Relaxed point defects in HgZn2Se3 (Cc)

Each is one defect in a periodic cell, named by the atoms that it adds and removes. Nearby atoms may have rearranged, and its site needn't be the most stable one. Unless it was free, the lattice is the bulk crystal's, which may come from another functional.

Zn in place of one Se atom (Hg8Se23Zn17, charge -2), relaxed in r2SCAN+rVV10:
48
Lattice="-5.8679 6.1672 6.6785 -5.8679 -6.1672 6.6785 8.3186 6.1672 6.6927" pbc="T T T"
Zn 0.659 2.142 3.099
Se -1.089 -1.259 5.715
Se -1.159 3.209 5.72
Se -4.842 1.019 5.767
Se -4.705 -3.088 5.931
Se 2.422 4.872 5.969
Se -4.818 5.225 6.189
Hg -2.269 0.906 6.537
Zn -2.366 -3.105 6.644
Zn -5.795 -1.053 6.668
Zn 1.137 2.935 6.666
Zn -5.806 3.069 6.71
Zn -2.464 5.075 6.687
Zn 4.707 5.095 6.839
Hg -6.7 -4.676 7.704
Se -5.998 -0.793 9.125
Se -2.313 1.016 9.232
Se 1.36 2.818 9.151
Se -5.807 2.935 9.169
Se -2.293 4.973 9.167
Se 4.871 5.124 9.25
Se 1.343 7.286 9.292
Hg -5.773 5.657 9.559
Zn -7.253 -2.774 9.805
Hg -3.483 -1.317 9.95
Zn -0.009 0.979 10.02
Zn -3.517 2.981 9.983
Hg 0.234 5.018 10.007
Zn 3.68 7.066 10.015
Zn -7.087 1.138 10.115
Zn 0.122 9.24 10.086
Zn 3.673 3.221 10.16
Zn -3.338 6.904 10.224
Se -0.243 0.945 12.441
Se -7.182 0.955 12.54
Se -3.477 3.208 12.457
Se 0.169 9.398 12.539
Se 0.149 4.913 12.682
Se -3.498 7.066 12.679
Hg -4.634 0.977 13.276
Zn -1.221 2.989 13.352
Zn -4.776 5.081 13.402
Hg -0.933 7.192 13.445
Se -7.985 2.74 15.816
Se -1.223 3.025 15.848
Se -4.797 5.109 15.846
Se -1.071 7.341 16.084
Hg -2.356 5.19 16.979

Zn in place of one Se atom (Hg8Se23Zn17, charge -4), relaxed in r2SCAN+rVV10:
48
Lattice="-5.8679 6.1672 6.6785 -5.8679 -6.1672 6.6785 8.3186 6.1672 6.6927" pbc="T T T"
Hg -1.157 -0.711 2.615
Zn 0.009 1.113 3.921
Se -4.571 -2.9 5.794
Se -4.753 1.034 5.788
Se -1.039 -1.249 5.852
Se -1.109 3.396 5.876
Se 2.436 4.944 5.873
Se -4.751 5.181 6.135
Hg -2.096 1.046 6.502
Zn 4.759 5.189 6.622
Zn -5.793 -1.013 6.675
Zn 1.171 2.997 6.697
Zn -5.754 3.06 6.739
Zn -2.434 5.153 6.823
Hg -5.549 -4.732 7.891
Se 4.383 5.112 9.037
Se -6.05 -1.063 9.126
Se -2.14 -3.24 9.181
Se 1.347 2.795 9.152
Se -5.796 2.864 9.187
Se -2.274 1.173 9.252
Se -2.378 5.134 9.264
Se 1.226 7.33 9.336
Zn -7.099 -3.296 9.635
Hg -3.524 -1.092 9.849
Zn -3.618 7.191 9.776
Zn -3.544 3.117 10.019
Hg 0.144 4.972 10.012
Zn 3.56 7.161 10.028
Zn -6.961 0.978 10.096
Zn -0.004 0.974 10.118
Zn 3.63 3.1 10.097
Se 0.093 0.979 12.522
Se -3.383 3.245 12.49
Se -3.539 7.184 12.464
Se 0.223 9.405 12.549
Se -7.129 0.991 12.554
Se 0.174 4.98 12.685
Hg -4.578 1.028 13.334
Zn -1.066 2.944 13.293
Zn -8.183 3.08 13.385
Zn -4.661 5.184 13.383
Hg -1.126 7.228 13.475
Se -1.178 2.946 15.756
Se -4.723 5.177 15.835
Se -0.976 7.298 16.145
Zn -5.758 3.182 16.775
Hg -2.223 5.065 16.933

Zn in place of one Se atom (Hg8Se23Zn17, charge -1, atomic moments summing to 0.6 μB), relaxed in r2SCAN+rVV10:
48
Lattice="-5.8679 6.1672 6.6785 -5.8679 -6.1672 6.6785 8.3186 6.1672 6.6927" pbc="T T T"
Zn 0.653 1.994 3.007
Se -1.143 3.198 5.69
Se -4.704 -2.976 5.848
Se -1.115 -1.301 5.777
Se -4.831 1.065 5.77
Se 2.431 4.899 5.989
Se -4.824 5.248 6.196
Hg -2.256 0.909 6.516
Zn -2.411 -3.148 6.673
Zn -5.829 -0.975 6.662
Zn 1.134 2.958 6.664
Zn -5.82 3.093 6.71
Zn -2.457 5.075 6.655
Zn 4.721 5.122 6.852
Hg -6.436 -4.594 7.468
Se -6.001 -0.793 9.119
Se 1.375 2.823 9.137
Se -2.257 4.895 9.134
Se -2.355 -3.486 9.185
Se -2.252 1.032 9.233
Se -5.807 2.936 9.172
Se 4.902 5.188 9.254
Se 1.288 7.33 9.304
Hg -5.759 5.591 9.708
Zn -7.192 -2.802 9.791
Hg -3.49 -1.195 9.983
Zn -3.515 2.947 9.999
Hg 0.274 5.024 10.007
Zn 3.642 7.098 10.019
Zn 0.047 0.977 10.057
Zn -7.105 1.139 10.12
Zn 3.692 3.247 10.068
Zn -0.019 9.222 10.113
Zn -3.291 6.725 10.277
Se -7.19 0.958 12.545
Se -0.165 0.974 12.498
Se -3.467 3.206 12.465
Se 0.142 9.412 12.55
Se 0.128 4.942 12.673
Se -3.552 7.055 12.667
Hg -4.649 0.991 13.292
Zn -1.212 3.009 13.362
Zn -4.796 5.048 13.436
Hg -0.959 7.21 13.447
Se -1.166 3.006 15.846
Se -4.839 5.06 15.878
Se -1.092 7.323 16.084
Hg -2.362 5.138 16.962
